Relaxed structures: P63/mmc NiSb(10-11) on F-43m ZnS(110)

4 cells of NiSb(10-11) on 5 of ZnS(110), with [11-2-3] along [1-1-2]; the film is strained by +5.0% and +1.3% in the plane and −2.1% along its normal. The learned potential PET-MAD placed the film on the substrate, for up to three pairs of terminations. DFT then relaxed up to 6 Å on each side of the interface, with the rest of the substrate held and the rest of the film rigid, and the same atoms of each slab alone.

The interface (40 Ni, 50 S, 40 Sb and 50 Zn atoms), relaxed in r2SCAN+rVV10:
180
Lattice="3.7975 5.3705 0 -11.3925 10.7409 0 0 0 44.8" pbc="T T F"
S -3.799 4.121 6.763
S -0.002 4.121 6.763
S -7.597 9.491 6.763
S -3.799 9.491 6.763
S -7.597 14.861 6.763
Zn -1.902 3.067 7.328
Zn 1.896 3.067 7.328
Zn -5.699 8.438 7.328
Zn -1.902 8.438 7.328
Zn -5.699 13.809 7.328
Zn -3.796 5.366 8.703
Zn 0.002 5.366 8.703
Zn -7.593 10.737 8.703
Zn -3.796 10.737 8.703
Zn -7.593 16.107 8.703
S -5.695 6.714 8.805
S -1.898 6.714 8.805
S 1.9 6.714 8.805
S -9.493 12.084 8.805
S -5.695 12.084 8.805
Zn -1.898 2.696 10.711
Zn 1.9 2.696 10.711
S -3.796 4.047 10.662
S 0.001 4.047 10.662
Zn -5.695 8.066 10.711
Zn -1.898 8.066 10.711
S -7.594 9.418 10.662
S -3.796 9.418 10.662
Zn -5.695 13.437 10.711
S -7.594 14.788 10.662
Zn 0 0 12.582
Zn -3.797 5.37 12.582
Zn 0 5.37 12.582
S -5.696 6.713 12.582
S -1.899 6.713 12.582
S 1.899 6.713 12.582
Zn -7.595 10.741 12.582
Zn -3.797 10.741 12.582
S -9.494 12.084 12.582
S -5.696 12.084 12.582
Zn -1.899 2.685 14.48
Zn 1.899 2.685 14.48
S -3.797 4.028 14.48
S 0 4.028 14.48
Zn -5.696 8.056 14.48
Zn -1.899 8.056 14.48
S -7.595 9.398 14.48
S -3.797 9.398 14.48
Zn -5.696 13.426 14.48
S -7.595 14.769 14.48
Zn 0 0 16.379
Zn -3.797 5.37 16.379
Zn 0 5.37 16.379
S -5.696 6.713 16.379
S -1.899 6.713 16.379
S 1.899 6.713 16.379
Zn -7.595 10.741 16.379
Zn -3.797 10.741 16.379
S -9.494 12.084 16.379
S -5.696 12.084 16.379
Zn -1.899 2.685 18.278
Zn 1.899 2.685 18.278
S -3.797 4.028 18.278
S 0 4.028 18.278
Zn -5.696 8.056 18.278
Zn -1.899 8.056 18.278
S -7.595 9.398 18.278
S -3.797 9.398 18.278
Zn -5.696 13.426 18.278
S -7.595 14.769 18.278
Zn -3.808 5.411 20.131
S -1.892 6.726 20.144
S 1.936 6.709 20.15
Zn 0.017 5.404 20.161
S -5.733 6.695 20.165
Zn -11.352 10.728 20.184
Zn -7.627 10.696 20.215
Zn -3.842 10.732 20.184
S -9.492 12.104 20.177
S -5.737 12.062 20.225
Zn -1.911 8.175 21.94
Zn -1.845 2.754 21.986
Zn 1.844 2.826 21.994
S -3.757 4.062 22.026
S -3.893 9.348 22.046
S -0.027 4.162 22.124
Zn -5.76 7.946 22.141
S -7.648 9.303 22.105
S -7.541 14.713 22.068
Zn -5.712 13.27 22.23
Zn -3.752 5.663 23.647
S 2.005 6.72 23.778
S -9.415 12.213 23.828
S -1.92 7.01 23.917
Zn -11.293 10.755 23.863
Zn -7.669 10.76 23.892
Zn -0.023 5.622 23.976
S -5.763 6.578 24.01
Zn -3.716 10.383 24.127
S -5.585 11.96 24.3
Ni -2.443 8.486 25.58
Ni -6.117 10.229 25.65
Ni 1.388 7.38 25.756
Ni -9.973 11.419 25.773
Sb -6.893 8.005 26.541
Sb -6.998 14.596 26.497
Sb 0.583 5.018 26.581
Ni -5.516 12.447 26.62
Ni -5.547 5.455 26.848
Sb -3.165 6.357 26.763
Ni -9.298 13.585 26.898
Ni -1.784 4.132 26.954
Sb -0.395 8.549 27.008
Sb -4.073 9.791 26.974
Sb -0.33 1.904 27.075
Sb -7.889 11.283 27.092
Ni 2.66 4.97 28.19
Ni -1.082 6.239 28.24
Ni -4.914 7.583 28.197
Ni -8.753 8.989 28.199
Sb -5.564 12.049 29.279
Sb -1.792 3.96 29.432
Sb -5.583 5.315 29.379
Sb -9.373 13.378 29.395
Ni -0.41 1.658 29.607
Ni -0.435 8.381 29.569
Ni -4.194 9.707 29.552
Ni -7.98 11.059 29.599
Sb -6.664 8.743 29.743
Sb 0.947 6.078 29.788
Sb -2.862 7.396 29.78
Sb -10.459 10.106 29.757
Ni 0.262 3.776 30.96
Ni -3.535 5.119 30.96
Ni -3.535 11.832 30.96
Ni -7.333 13.174 30.96
Sb -0.451 1.482 32.13
Sb -0.451 8.195 32.13
Sb -4.248 9.538 32.13
Sb -8.046 10.88 32.13
Ni 0.919 5.873 32.343
Ni -2.878 7.215 32.343
Ni -6.676 8.558 32.343
Ni -10.473 9.901 32.343
Sb 2.29 3.55 32.555
Sb -1.508 4.893 32.555
Sb -5.305 6.235 32.555
Sb -5.305 12.948 32.555
Ni -2.21 2.597 33.691
Ni -2.21 9.31 33.691
Ni -6.007 10.653 33.691
Ni -9.805 11.996 33.691
Sb 0.879 5.695 34.944
Sb -2.918 7.038 34.944
Sb -6.716 8.38 34.944
Sb -6.716 15.094 34.944
Ni 2.25 3.343 35.114
Ni -1.548 4.686 35.114
Ni -5.345 6.028 35.114
Ni -5.345 12.741 35.114
Sb -0.17 2.398 35.255
Sb -3.967 3.741 35.255
Sb -3.967 10.454 35.255
Sb -7.765 11.796 35.255
Ni 2.902 5.437 36.489
Ni -0.895 6.779 36.489
Ni -4.693 8.122 36.489
Ni -8.49 9.465 36.489
Ni -0.191 2.205 37.676
Sb -1.573 4.377 37.691
Sb -5.371 5.72 37.691
Ni -0.191 8.918 37.676
Ni -3.988 10.26 37.676
Ni -7.786 11.603 37.676
Sb -5.371 12.433 37.691
Sb -9.168 13.776 37.691
Sb 1.193 6.743 38.071
Sb -2.604 8.086 38.071
Sb -6.402 9.428 38.071
Sb -10.199 10.771 38.071

The strained slab of P63/mmc NiSb(10-11) alone (40 Ni and 40 Sb atoms), relaxed in r2SCAN+rVV10:
80
Lattice="3.7975 5.3705 0 -11.3925 10.7409 0 0 0 25.6" pbc="T T F"
Ni 1.199 7.244 6.728
Ni -2.599 8.586 6.729
Ni -6.396 9.929 6.727
Ni -10.194 11.272 6.728
Sb 0.579 4.963 7.317
Sb -3.218 6.306 7.317
Sb -7.016 7.649 7.317
Sb -7.016 14.362 7.317
Ni 1.972 2.794 7.727
Ni -1.826 4.136 7.727
Ni -5.624 5.479 7.727
Ni -5.624 12.192 7.727
Sb -0.453 1.914 7.82
Sb -0.453 8.627 7.821
Sb -4.251 9.97 7.82
Sb -8.048 11.312 7.821
Ni 2.663 4.882 8.991
Ni -1.134 6.225 8.991
Ni -4.931 7.567 8.991
Ni -8.729 8.91 8.991
Sb -1.823 3.966 10.216
Sb -5.62 5.309 10.216
Sb -5.62 12.022 10.216
Sb -9.418 13.365 10.216
Ni -0.453 1.641 10.364
Ni -0.453 8.354 10.364
Ni -4.251 9.697 10.364
Ni -8.048 11.039 10.364
Sb 0.914 6.031 10.54
Sb -2.884 7.373 10.54
Sb -6.681 8.716 10.54
Sb -10.479 10.059 10.54
Ni 0.217 3.755 11.761
Ni -3.58 5.098 11.761
Ni -3.58 11.811 11.761
Ni -7.378 13.153 11.761
Sb -0.496 1.461 12.93
Sb -0.496 8.175 12.93
Sb -4.293 9.517 12.93
Sb -8.091 10.86 12.93
Ni 0.874 5.852 13.143
Ni -2.924 7.195 13.143
Ni -6.721 8.537 13.143
Ni -6.721 15.25 13.143
Sb 2.244 3.529 13.356
Sb -1.553 4.872 13.356
Sb -5.351 6.215 13.356
Sb -5.35 12.928 13.356
Ni -2.255 2.576 14.492
Ni -2.255 9.29 14.492
Ni -6.052 10.632 14.492
Ni -9.85 11.975 14.492
Sb 0.834 5.674 15.744
Sb -2.963 7.017 15.744
Sb -6.761 8.36 15.744
Sb -6.761 15.073 15.744
Ni 2.204 3.322 15.915
Ni -1.593 4.665 15.915
Ni -5.391 6.007 15.915
Ni -5.391 12.72 15.915
Sb -0.215 2.377 16.056
Sb -0.215 9.091 16.056
Sb -4.012 10.433 16.056
Sb -7.81 11.776 16.056
Ni 2.857 5.416 17.289
Ni -0.941 6.759 17.289
Ni -4.738 8.101 17.289
Ni -8.536 9.444 17.289
Ni -0.236 2.184 18.477
Sb -1.619 4.356 18.492
Sb -5.416 5.699 18.492
Ni -0.236 8.897 18.477
Ni -4.033 10.239 18.477
Ni -7.831 11.582 18.477
Sb -5.416 12.412 18.492
Sb -9.214 13.755 18.492
Sb 1.148 6.722 18.871
Sb -2.65 8.065 18.871
Sb -6.447 9.408 18.871
Sb -10.245 10.75 18.871

The interface (40 Ni, 50 S, 40 Sb and 50 Zn atoms), relaxed in r2SCAN+rVV10:
180
Lattice="3.7975 5.3705 0 -11.3925 10.7409 0 0 0 44.8" pbc="T T F"
S -3.799 4.121 6.598
S -0.002 4.121 6.598
S -7.597 9.491 6.598
S -3.799 9.491 6.598
S -7.597 14.861 6.598
Zn -1.902 3.067 7.164
Zn 1.896 3.067 7.164
Zn -5.699 8.438 7.164
Zn -1.902 8.438 7.164
Zn -5.699 13.809 7.164
Zn -3.796 5.366 8.539
Zn 0.002 5.366 8.539
Zn -7.593 10.737 8.539
Zn -3.796 10.737 8.539
Zn -7.593 16.107 8.539
S -5.695 6.714 8.64
S -1.898 6.714 8.64
S 1.9 6.714 8.64
S -9.493 12.084 8.64
S -5.695 12.084 8.64
Zn -1.898 2.696 10.546
Zn 1.9 2.696 10.546
S -3.796 4.047 10.497
S 0.001 4.047 10.497
Zn -5.695 8.066 10.546
Zn -1.898 8.066 10.546
S -7.594 9.418 10.497
S -3.796 9.418 10.497
Zn -5.695 13.437 10.546
S -7.594 14.788 10.497
Zn 0 0 12.417
Zn -3.797 5.37 12.417
Zn 0 5.37 12.417
S -5.696 6.713 12.417
S -1.899 6.713 12.417
S 1.899 6.713 12.417
Zn -7.595 10.741 12.417
Zn -3.797 10.741 12.417
S -9.494 12.084 12.417
S -5.696 12.084 12.417
Zn -1.899 2.685 14.316
Zn 1.899 2.685 14.316
S -3.797 4.028 14.316
S 0 4.028 14.316
Zn -5.696 8.056 14.316
Zn -1.899 8.056 14.316
S -7.595 9.398 14.316
S -3.797 9.398 14.316
Zn -5.696 13.426 14.316
S -7.595 14.769 14.316
Zn 0 0 16.215
Zn -3.797 5.37 16.215
Zn 0 5.37 16.215
S -5.696 6.713 16.215
S -1.899 6.713 16.215
S 1.899 6.713 16.215
Zn -7.595 10.741 16.215
Zn -3.797 10.741 16.215
S -9.494 12.084 16.215
S -5.696 12.084 16.215
Zn -1.899 2.685 18.113
Zn 1.899 2.685 18.113
S -3.797 4.028 18.113
S 0 4.028 18.113
Zn -5.696 8.056 18.113
Zn -1.899 8.056 18.113
S -7.595 9.398 18.113
S -3.797 9.398 18.113
Zn -5.696 13.426 18.113
S -7.595 14.769 18.113
Zn -0.019 0.025 19.964
Zn -3.797 5.356 20.041
Zn -0.038 5.359 20.021
S -5.673 6.738 20.047
S 1.859 6.712 20.034
Zn -3.756 10.743 20.007
Zn -7.574 10.776 19.973
S -9.502 12.073 19.951
S -5.656 12.073 19.968
S -1.908 6.727 20.059
Zn 1.885 2.722 21.797
S -7.544 14.683 21.776
S -0.078 3.955 21.895
Zn -5.691 8.144 21.926
S -3.748 9.419 21.913
S -7.567 9.475 21.871
Zn -5.578 13.416 21.857
Zn -1.985 2.623 22
S -3.834 4.051 22.016
Zn -1.909 8.036 22.011
Zn 0.112 0.181 23.331
Zn -7.523 10.981 23.623
Zn -3.924 5.641 23.699
S -5.566 12.15 23.736
S -9.466 12.198 23.666
Zn -0.051 5.259 23.778
S 1.893 6.498 23.809
Zn -3.711 10.769 23.807
S -1.905 6.69 23.939
S -5.777 7.002 23.944
Sb -3.547 9.163 26.045
Ni -5.895 7.959 26.209
Sb 0.334 7.968 26.159
Sb -7.407 10.219 26.159
Sb 0.336 1.009 26.327
Ni 1.614 5.615 26.312
Ni -2.1 6.922 26.271
Sb -0.763 4.625 26.485
Sb -8.401 14.043 26.506
Sb -4.469 5.842 26.616
Ni -9.81 9.491 26.589
Sb -4.633 12.677 26.581
Ni -5.291 10.3 27.622
Ni -1.423 2.315 27.714
Ni -1.509 9.007 27.705
Ni -8.973 11.672 27.746
Sb 1.663 5.324 28.805
Sb -2.145 6.668 28.798
Sb -5.952 7.962 28.772
Sb -9.743 9.335 28.998
Ni -0.746 4.391 29.064
Ni -4.54 5.686 29.13
Ni -4.566 12.412 29.136
Ni -8.366 13.788 29.089
Sb -3.247 10.114 29.245
Sb 0.605 2.053 29.287
Sb -3.216 3.378 29.259
Sb -6.974 11.435 29.276
Ni -3.911 7.839 30.417
Ni -0.115 6.478 30.451
Ni -7.669 9.149 30.485
Ni -7.724 15.872 30.518
Sb -0.812 4.171 31.636
Sb -4.609 5.513 31.636
Sb -4.609 12.226 31.636
Sb -8.407 13.569 31.636
Ni 0.558 1.848 31.849
Ni -3.239 3.191 31.849
Ni -3.239 9.904 31.849
Ni -7.037 11.247 31.849
Sb 1.929 6.239 32.062
Sb -1.869 7.581 32.062
Sb -5.666 8.924 32.062
Sb -9.464 10.267 32.062
Ni 1.219 3.942 33.232
Ni -2.579 5.285 33.232
Ni -6.376 6.627 33.232
Ni -6.376 13.34 33.232
Sb 0.515 1.673 34.435
Sb 0.515 8.386 34.435
Sb -3.282 9.729 34.435
Sb -7.08 11.072 34.435
Ni 1.888 6.053 34.615
Ni -1.909 7.396 34.615
Ni -5.707 8.738 34.615
Ni -9.504 10.081 34.615
Sb -0.54 5.066 34.764
Sb -4.338 6.409 34.764
Sb -8.136 7.752 34.764
Sb -8.135 14.465 34.764
Ni -1.246 2.794 35.986
Ni -1.246 9.507 35.986
Ni -5.043 10.849 35.986
Ni -8.841 12.192 35.986
Sb 1.862 5.778 37.161
Sb -1.936 7.121 37.161
Sb -5.733 8.463 37.161
Sb -9.53 9.806 37.161
Ni -0.565 4.885 37.258
Ni -4.362 6.228 37.258
Ni -4.362 12.941 37.258
Ni -8.16 14.284 37.258
Sb 0.829 2.716 37.651
Sb -2.968 4.058 37.651
Sb -2.968 10.771 37.651
Sb -6.766 12.114 37.651
Ni 0.209 0.449 38.261
Ni 0.209 7.162 38.261
Ni -3.588 8.505 38.261
Ni -7.386 9.847 38.261

The strained slab of P63/mmc NiSb(10-11) alone (40 Ni and 40 Sb atoms), relaxed in r2SCAN+rVV10:
80
Lattice="3.7975 5.3705 0 -11.3925 10.7409 0 0 0 25.6" pbc="T T F"
Sb 0.198 0.912 6.706
Sb 0.198 7.625 6.706
Sb -3.599 8.968 6.706
Sb -7.397 10.311 6.706
Sb -0.826 4.602 7.109
Ni 1.586 5.436 7.124
Sb -4.623 5.945 7.109
Ni -2.211 6.779 7.124
Ni -6.009 8.121 7.124
Ni -9.806 9.464 7.124
Sb -4.623 12.658 7.109
Sb -8.421 14.001 7.109
Ni -1.489 2.264 8.261
Ni -1.489 8.977 8.261
Ni -5.286 10.32 8.261
Ni -9.084 11.662 8.261
Sb 1.621 5.302 9.538
Sb -2.177 6.645 9.538
Sb -5.974 7.987 9.538
Sb -9.772 9.33 9.538
Ni -0.806 4.354 9.694
Ni -4.604 5.697 9.694
Ni -4.604 12.41 9.694
Ni -8.401 13.752 9.694
Sb 0.549 2.012 9.823
Sb -3.248 3.355 9.823
Sb -3.248 10.068 9.823
Sb -7.046 11.41 9.823
Ni -0.134 6.465 11.115
Ni -3.932 7.808 11.115
Ni -7.729 9.15 11.115
Ni -7.729 15.863 11.115
Sb -0.834 4.162 12.244
Sb -4.631 5.505 12.244
Sb -4.631 12.218 12.244
Sb -8.429 13.561 12.244
Ni 0.536 1.84 12.456
Ni -3.261 3.182 12.456
Ni -3.261 9.895 12.456
Ni -7.059 11.238 12.456
Sb 1.907 6.23 12.669
Sb -1.891 7.573 12.669
Sb -5.688 8.915 12.669
Sb -9.486 10.258 12.669
Ni 1.196 3.934 13.84
Ni -2.601 5.276 13.84
Ni -6.399 6.619 13.84
Ni -6.399 13.332 13.84
Sb 0.493 1.665 15.042
Sb 0.493 8.378 15.042
Sb -3.304 9.72 15.042
Sb -7.102 11.063 15.042
Ni 1.866 6.044 15.222
Ni -1.932 7.387 15.222
Ni -5.729 8.73 15.222
Ni -9.527 10.072 15.222
Sb -0.563 5.058 15.371
Sb -4.36 6.4 15.371
Sb -8.158 7.743 15.371
Sb -8.158 14.456 15.371
Ni -1.268 2.785 16.593
Ni -1.268 9.498 16.593
Ni -5.065 10.841 16.593
Ni -8.863 12.184 16.593
Sb 1.84 5.77 17.769
Sb -1.958 7.112 17.769
Sb -5.755 8.455 17.769
Sb -9.553 9.797 17.769
Ni -0.587 4.877 17.866
Ni -4.384 6.219 17.866
Ni -4.384 12.932 17.866
Ni -8.182 14.275 17.866
Sb 0.807 2.707 18.258
Sb -2.991 4.05 18.258
Sb -2.991 10.763 18.258
Sb -6.788 12.105 18.258
Ni 0.187 0.44 18.869
Ni 0.187 7.154 18.869
Ni -3.61 8.496 18.869
Ni -7.408 9.839 18.869
